Relaxed structures from a DFT study of CO2 adsorbed on α-cristobalite SiO2(101) with 4.9 single silanols per nm²

They can include metastable forms and reference structures, such as a clean host or a free molecule. Learned potentials proposed many of the starting structures, and made any amorphous part.

A slab (CH16O66Si32), relaxed in r2SCAN+rVV10 with the first 40 atoms held:
115
Lattice="12.8567 0 0 -2.0524 12.6918 0 0 0 25" pbc="T T F"
H 7.08 2.814 5
H 3.353 5.987 5
H -0.375 9.16 5
H 8.755 12.333 5
H 1.73 0.184 5.474
H 10.859 3.357 5.474
H 7.132 6.53 5.474
H 3.405 9.703 5.474
O 5.86 1.102 6.332
O 2.133 4.275 6.332
O 11.262 7.448 6.332
O 7.535 10.621 6.332
Si 6.589 2.542 6.355
Si 2.862 5.715 6.355
Si -0.866 8.888 6.355
Si 8.264 12.061 6.355
Si 2.254 0.294 6.843
O 9.267 0.518 6.773
Si 11.383 3.467 6.843
O 5.539 3.691 6.773
Si 7.656 6.64 6.843
O 1.812 6.864 6.773
Si 3.929 9.813 6.843
O 10.941 10.037 6.773
O 0 2.816 6.898
O 9.129 5.989 6.898
O 5.402 9.162 6.898
O 1.675 12.335 6.898
Si 5.232 0.017 7.345
O 2.383 1.84 7.29
Si 1.505 3.19 7.345
O 11.512 5.013 7.29
Si 10.634 6.363 7.345
O 7.785 8.186 7.29
Si 6.907 9.536 7.345
O 4.058 11.358 7.29
O 7.806 2.577 7.414
O 4.078 5.75 7.414
O 0.351 8.923 7.414
O 9.48 12.096 7.414
Si 1.647 8.064 7.85
Si 10.783 11.241 7.847
Si 9.105 1.717 7.852
O 10.406 2.675 7.863
Si 5.377 4.892 7.855
O 6.68 5.847 7.864
O 2.953 9.016 7.865
O -0.774 12.197 7.862
O 5.261 0.663 8.822
O 1.533 3.843 8.818
O 10.631 6.994 8.833
O 6.937 10.153 8.836
O 8.922 1.121 9.343
O 1.411 7.494 9.341
O 10.616 10.666 9.345
O 5.186 4.326 9.357
O 0.042 2.202 10.213
O 1.783 11.675 10.24
Si 4.6 0.412 10.266
Si 0.85 3.605 10.253
O 9.177 5.383 10.314
Si 9.979 6.79 10.293
O 5.449 8.524 10.267
Si 6.266 9.922 10.282
O 3.568 1.609 10.602
O -0.157 4.82 10.588
O 8.996 8.023 10.638
O 5.263 11.15 10.594
Si 9.4 1.349 10.875
Si 5.652 4.524 10.898
Si 1.925 7.682 10.864
Si -1.751 10.917 10.867
O 3.39 7.034 11.024
O 10.873 0.744 11.131
O 7.121 3.907 11.14
O -0.292 10.288 11.14
O 9.512 2.922 11.208
O -1.625 12.488 11.212
O 5.763 6.087 11.297
O 2.074 9.244 11.252
O 5.761 0.441 11.393
Si 12.416 1.149 11.353
O 2.005 3.597 11.385
Si 8.666 4.284 11.397
O 11.159 6.806 11.403
Si 4.911 7.456 11.363
O 7.41 9.933 11.426
Si 1.263 10.635 11.376
Si 3.327 2.735 11.743
Si -0.387 5.926 11.749
Si 5.031 12.267 11.745
O 8.352 0.574 11.835
O 4.596 3.732 11.836
O 0.89 6.915 11.844
Si 8.784 9.158 11.778
O 10.036 10.18 11.824
O -0.21 1.828 12.818
O 5.056 8.168 12.819
O 1.502 11.309 12.841
O 8.861 4.859 12.904
H 0.697 1.788 13.153
O 2.967 2.016 13.16
H 9.771 4.957 13.214
O -0.738 5.193 13.159
H 2.411 11.274 13.169
O 4.682 11.534 13.158
H 3.361 1.154 13.335
H -0.382 4.31 13.308
O 8.585 8.514 13.255
H 5.083 10.671 13.315
H 5.506 7.653 13.499
H 9.383 8.296 13.744
O 6.601 6.338 14.513
C 7.692 6.403 14.908
O 8.762 6.469 15.348

A slab (CH16O66Si32), relaxed in r2SCAN+rVV10 with the first 40 atoms held:
115
Lattice="12.8567 0 0 -2.0524 12.6918 0 0 0 25" pbc="T T F"
H 7.08 2.814 5
H 3.353 5.987 5
H -0.375 9.16 5
H 8.755 12.333 5
H 1.73 0.184 5.474
H 10.859 3.357 5.474
H 7.132 6.53 5.474
H 3.405 9.703 5.474
O 5.86 1.102 6.332
O 2.133 4.275 6.332
O 11.262 7.448 6.332
O 7.535 10.621 6.332
Si 6.589 2.542 6.355
Si 2.862 5.715 6.355
Si -0.866 8.888 6.355
Si 8.264 12.061 6.355
Si 2.254 0.294 6.843
O 9.267 0.518 6.773
Si 11.383 3.467 6.843
O 5.539 3.691 6.773
Si 7.656 6.64 6.843
O 1.812 6.864 6.773
Si 3.929 9.813 6.843
O 10.941 10.037 6.773
O 0 2.816 6.898
O 9.129 5.989 6.898
O 5.402 9.162 6.898
O 1.675 12.335 6.898
Si 5.232 0.017 7.345
O 2.383 1.84 7.29
Si 1.505 3.19 7.345
O 11.512 5.013 7.29
Si 10.634 6.363 7.345
O 7.785 8.186 7.29
Si 6.907 9.536 7.345
O 4.058 11.358 7.29
O 7.806 2.577 7.414
O 4.078 5.75 7.414
O 0.351 8.923 7.414
O 9.48 12.096 7.414
Si 1.65 8.065 7.847
Si 9.108 1.72 7.853
O 10.408 2.677 7.862
Si 5.378 4.892 7.854
O 6.68 5.848 7.863
O 2.952 9.02 7.865
Si 10.775 11.237 7.85
O -0.774 12.188 7.865
O 5.254 0.627 8.84
O 1.529 3.829 8.826
O 10.669 7.012 8.819
O 6.921 10.18 8.823
O 1.454 7.477 9.341
O 10.541 10.659 9.339
O 8.935 1.153 9.354
O 5.192 4.331 9.359
O 9.204 5.35 10.216
Si 4.605 0.422 10.301
O 0.106 2.155 10.256
Si 0.873 3.581 10.275
Si 9.991 6.764 10.255
O 5.456 8.539 10.252
Si 6.256 9.951 10.27
O 1.7 11.736 10.316
O 3.623 1.666 10.612
O -0.149 4.786 10.614
O 8.971 7.967 10.587
O 5.25 11.163 10.613
Si 9.413 1.378 10.887
Si 5.674 4.553 10.891
Si 1.926 7.703 10.869
Si 11.045 10.844 10.865
O -0.345 10.193 11.03
O 10.882 0.762 11.141
O 7.146 3.942 11.133
O 3.395 7.094 11.134
O 2.042 9.269 11.24
O 9.534 2.947 11.253
O 5.789 6.123 11.258
O -1.665 12.405 11.253
O 5.763 0.414 11.427
Si 12.435 1.106 11.384
O 2.034 3.619 11.4
Si 8.693 4.318 11.364
O 11.147 6.772 11.388
Si 4.939 7.488 11.374
O 7.424 9.949 11.387
Si 1.174 10.626 11.367
Si -0.386 5.918 11.749
Si 8.735 9.077 11.746
O 8.349 0.624 11.833
Si 3.367 2.776 11.763
O 0.88 6.928 11.835
O 10.01 10.068 11.839
Si 5.06 12.276 11.785
O 4.626 3.786 11.855
O 8.918 5.022 12.819
O 1.348 11.278 12.846
O -0.18 1.769 12.852
O 5.106 8.164 12.851
H 0.727 1.729 13.184
O 3.016 2.056 13.18
H 9.813 4.959 13.179
O -0.721 5.225 13.183
H 6.009 8.211 13.194
O 8.386 8.335 13.152
O 4.94 11.573 13.235
H 8.702 7.432 13.267
H 4.717 10.638 13.262
H 3.513 1.266 13.416
H -0.298 4.384 13.385
H 1.489 10.665 13.574
C 2.54 7.502 14.337
O 2.252 8.628 14.307
O 2.819 6.379 14.382

A slab (CH16O66Si32), relaxed in r2SCAN+rVV10 with the first 40 atoms held:
115
Lattice="12.8567 0 0 -2.0524 12.6918 0 0 0 25" pbc="T T F"
H 7.08 2.814 5
H 3.353 5.987 5
H -0.375 9.16 5
H 8.755 12.333 5
H 1.73 0.184 5.474
H 10.859 3.357 5.474
H 7.132 6.53 5.474
H 3.405 9.703 5.474
O 5.86 1.102 6.332
O 2.133 4.275 6.332
O 11.262 7.448 6.332
O 7.535 10.621 6.332
Si 6.589 2.542 6.355
Si 2.862 5.715 6.355
Si -0.866 8.888 6.355
Si 8.264 12.061 6.355
Si 2.254 0.294 6.843
O 9.267 0.518 6.773
Si 11.383 3.467 6.843
O 5.539 3.691 6.773
Si 7.656 6.64 6.843
O 1.812 6.864 6.773
Si 3.929 9.813 6.843
O 10.941 10.037 6.773
O 0 2.816 6.898
O 9.129 5.989 6.898
O 5.402 9.162 6.898
O 1.675 12.335 6.898
Si 5.232 0.017 7.345
O 2.383 1.84 7.29
Si 1.505 3.19 7.345
O 11.512 5.013 7.29
Si 10.634 6.363 7.345
O 7.785 8.186 7.29
Si 6.907 9.536 7.345
O 4.058 11.358 7.29
O 7.806 2.577 7.414
O 4.078 5.75 7.414
O 0.351 8.923 7.414
O 9.48 12.096 7.414
Si 1.653 8.066 7.849
Si 9.106 1.719 7.854
O 10.407 2.675 7.863
Si 5.378 4.891 7.853
O 6.679 5.848 7.863
O 2.953 9.023 7.863
Si 10.779 11.237 7.852
O -0.776 12.193 7.863
O 5.248 0.663 8.822
O 1.512 3.832 8.825
O 10.652 7.004 8.825
O 6.918 10.177 8.825
O 5.186 4.309 9.348
O 1.48 7.487 9.348
O 10.586 10.655 9.347
O 8.92 1.145 9.353
O 9.164 5.37 10.243
O 1.696 11.739 10.244
Si 4.56 0.448 10.261
O 0.035 2.206 10.265
Si 0.835 3.614 10.27
Si 9.962 6.779 10.261
O 5.434 8.553 10.26
Si 6.236 9.96 10.265
O 3.562 1.675 10.581
O -0.164 4.842 10.596
O 8.956 8 10.58
O 5.233 11.182 10.587
Si 9.379 1.372 10.892
Si 5.648 4.54 10.884
Si 1.931 7.741 10.882
Si 11.05 10.885 10.883
O -0.338 10.276 11.146
O 10.845 0.762 11.164
O 9.497 2.943 11.246
O 7.117 3.933 11.151
O 5.767 6.113 11.222
O 3.389 7.124 11.197
O 2.052 9.312 11.217
O -1.687 12.456 11.228
O 5.716 0.458 11.393
Si 12.395 1.141 11.391
O 1.995 3.638 11.398
Si 8.664 4.317 11.378
O 11.113 6.795 11.4
Si 4.947 7.491 11.39
O 7.395 9.975 11.395
Si 1.206 10.677 11.374
Si 3.32 2.779 11.747
Si -0.402 5.963 11.743
Si 8.721 9.113 11.737
Si 4.992 12.295 11.743
O 8.311 0.604 11.835
O 4.589 3.777 11.839
O 0.856 6.979 11.823
O 9.99 10.111 11.831
O 8.898 4.994 12.843
O 1.437 11.341 12.843
O -0.219 1.781 12.866
O 5.209 8.126 12.867
O 8.368 8.378 13.148
H 0.694 1.764 13.185
O 2.97 2.035 13.152
H 9.793 4.92 13.199
O -0.719 5.271 13.181
H 6.127 8.107 13.171
H 2.326 11.248 13.21
O 4.644 11.571 13.159
H 3.377 1.179 13.323
H 8.781 7.527 13.327
H 5.079 10.738 13.365
H -0.183 4.519 13.45
O 2.542 5.572 14.08
C 2.457 6.723 14.21
O 2.372 7.871 14.352

A slab (CH16O66Si32), relaxed in r2SCAN+rVV10 with the first 40 atoms held:
115
Lattice="12.8567 0 0 -2.0524 12.6918 0 0 0 25" pbc="T T F"
H 7.08 2.814 5
H 3.353 5.987 5
H -0.375 9.16 5
H 8.755 12.333 5
H 1.73 0.184 5.474
H 10.859 3.357 5.474
H 7.132 6.53 5.474
H 3.405 9.703 5.474
O 5.86 1.102 6.332
O 2.133 4.275 6.332
O 11.262 7.448 6.332
O 7.535 10.621 6.332
Si 6.589 2.542 6.355
Si 2.862 5.715 6.355
Si -0.866 8.888 6.355
Si 8.264 12.061 6.355
Si 2.254 0.294 6.843
O 9.267 0.518 6.773
Si 11.383 3.467 6.843
O 5.539 3.691 6.773
Si 7.656 6.64 6.843
O 1.812 6.864 6.773
Si 3.929 9.813 6.843
O 10.941 10.037 6.773
O 0 2.816 6.898
O 9.129 5.989 6.898
O 5.402 9.162 6.898
O 1.675 12.335 6.898
Si 5.232 0.017 7.345
O 2.383 1.84 7.29
Si 1.505 3.19 7.345
O 11.512 5.013 7.29
Si 10.634 6.363 7.345
O 7.785 8.186 7.29
Si 6.907 9.536 7.345
O 4.058 11.358 7.29
O 7.806 2.577 7.414
O 4.078 5.75 7.414
O 0.351 8.923 7.414
O 9.48 12.096 7.414
Si 9.105 1.718 7.854
O 10.407 2.674 7.864
Si 5.378 4.891 7.853
O 6.679 5.848 7.863
Si 1.65 8.064 7.853
O 2.953 9.02 7.864
Si 10.782 11.239 7.851
O -0.774 12.196 7.863
O 5.249 0.675 8.813
O 1.524 3.83 8.825
O 10.654 7.006 8.823
O 6.906 10.168 8.833
O 5.192 4.308 9.349
O 1.452 7.488 9.349
O 10.603 10.665 9.349
O 8.917 1.146 9.356
O 0.064 2.177 10.249
O 9.193 5.341 10.233
O 1.767 11.692 10.236
Si 4.577 0.431 10.252
Si 0.85 3.593 10.266
Si 9.977 6.757 10.26
O 5.472 8.53 10.3
Si 6.255 9.946 10.292
O 3.545 1.627 10.585
O -0.165 4.805 10.595
O 8.954 7.962 10.591
O 5.25 11.16 10.644
Si 9.397 1.361 10.889
Si 5.66 4.522 10.886
Si 1.932 7.697 10.883
Si 11.085 10.879 10.882
O 10.865 0.747 11.14
O 7.134 3.916 11.141
O 3.398 7.071 11.119
O -0.298 10.28 11.133
O 9.515 2.927 11.26
O 5.777 6.088 11.252
O 2.065 9.263 11.251
O -1.668 12.444 11.261
O 5.748 0.483 11.363
Si 12.411 1.129 11.384
O 2.009 3.617 11.396
Si 8.679 4.302 11.375
O 11.134 6.784 11.391
Si 4.936 7.458 11.402
O 7.441 9.973 11.4
Si 1.251 10.65 11.375
Si 3.328 2.745 11.741
Si -0.397 5.926 11.744
Si 8.76 9.093 11.733
O 4.606 3.733 11.828
O 0.871 6.924 11.832
O 10.038 10.075 11.815
Si 5 12.31 11.761
O 8.352 0.581 11.852
O -0.224 1.808 12.849
O 8.911 4.989 12.836
O 1.487 11.333 12.835
O 5.101 8.082 12.89
H 0.675 1.75 13.2
O 2.981 2.016 13.156
H 9.817 4.941 13.174
O -0.753 5.204 13.16
H 5.995 8.146 13.245
O 8.438 8.401 13.172
H 2.393 11.289 13.174
O 4.58 11.675 13.194
H 3.375 1.154 13.324
H -0.348 4.349 13.341
H 8.797 7.523 13.34
H 5.175 11.071 13.651
O 8.838 11.47 14.34
C 7.802 10.986 14.513
O 6.756 10.506 14.693

A slab (CH16O66Si32), relaxed in r2SCAN+rVV10 with the first 40 atoms held:
115
Lattice="12.8567 0 0 -2.0524 12.6918 0 0 0 25" pbc="T T F"
H 7.08 2.814 5
H 3.353 5.987 5
H -0.375 9.16 5
H 8.755 12.333 5
H 1.73 0.184 5.474
H 10.859 3.357 5.474
H 7.132 6.53 5.474
H 3.405 9.703 5.474
O 5.86 1.102 6.332
O 2.133 4.275 6.332
O 11.262 7.448 6.332
O 7.535 10.621 6.332
Si 6.589 2.542 6.355
Si 2.862 5.715 6.355
Si -0.866 8.888 6.355
Si 8.264 12.061 6.355
Si 2.254 0.294 6.843
O 9.267 0.518 6.773
Si 11.383 3.467 6.843
O 5.539 3.691 6.773
Si 7.656 6.64 6.843
O 1.812 6.864 6.773
Si 3.929 9.813 6.843
O 10.941 10.037 6.773
O 0 2.816 6.898
O 9.129 5.989 6.898
O 5.402 9.162 6.898
O 1.675 12.335 6.898
Si 5.232 0.017 7.345
O 2.383 1.84 7.29
Si 1.505 3.19 7.345
O 11.512 5.013 7.29
Si 10.634 6.363 7.345
O 7.785 8.186 7.29
Si 6.907 9.536 7.345
O 4.058 11.358 7.29
O 7.806 2.577 7.414
O 4.078 5.75 7.414
O 0.351 8.923 7.414
O 9.48 12.096 7.414
Si 5.37 4.891 7.847
Si 9.105 1.719 7.855
O 10.407 2.676 7.865
O 6.682 5.837 7.867
Si 1.654 8.066 7.853
O 2.953 9.024 7.862
Si 10.78 11.238 7.857
O -0.774 12.193 7.863
O 5.266 0.663 8.82
O 1.544 3.829 8.821
O 10.646 6.968 8.848
O 6.928 10.182 8.819
O 5.104 4.312 9.33
O 8.918 1.17 9.366
O 1.488 7.499 9.355
O 10.589 10.677 9.361
O 0.065 2.165 10.218
O 5.524 8.477 10.237
O 1.751 11.676 10.208
Si 4.588 0.4 10.254
Si 0.863 3.577 10.253
O 9.193 5.327 10.292
Si 10.009 6.737 10.312
Si 6.276 9.913 10.265
O 3.562 1.599 10.59
O -0.143 4.794 10.575
O 5.234 11.101 10.606
O 9.011 7.95 10.672
Si 9.376 1.345 10.911
Si 5.608 4.49 10.853
Si 1.961 7.716 10.892
Si 11.064 10.882 10.899
O 7.077 3.827 10.977
O -0.315 10.28 11.131
O 10.858 0.769 11.154
O 3.433 7.113 11.155
O 9.458 2.91 11.34
Si 8.581 4.251 11.322
O 5.779 6.042 11.255
O 2.067 9.281 11.271
O -1.681 12.45 11.282
O 5.744 0.41 11.386
Si 12.408 1.142 11.375
O 2.012 3.58 11.389
O 11.16 6.692 11.447
Si 4.992 7.45 11.384
O 7.447 9.961 11.372
Si 1.232 10.656 11.365
Si 3.323 2.706 11.748
Si 5.005 12.228 11.747
O 8.332 0.529 11.836
O 4.594 3.705 11.838
Si -0.325 5.884 11.766
O 0.896 6.939 11.822
Si 8.751 9.097 11.799
O 10.028 10.094 11.854
O -0.219 1.867 12.821
O 8.53 4.999 12.795
O 5.258 8.125 12.84
O 1.458 11.376 12.813
H -0.42 4.147 13.139
H 6.179 8.123 13.147
H 0.685 1.827 13.165
O 2.972 1.965 13.154
O -0.449 5.112 13.186
O 8.339 8.456 13.219
H 2.356 11.312 13.169
O 4.644 11.519 13.167
H 3.295 1.064 13.272
H 5.044 10.664 13.357
H 8.829 7.704 13.62
C 9.347 5.199 13.817
O 9.914 4.07 14.233
O 9.512 6.28 14.333
H 10.555 4.319 14.914
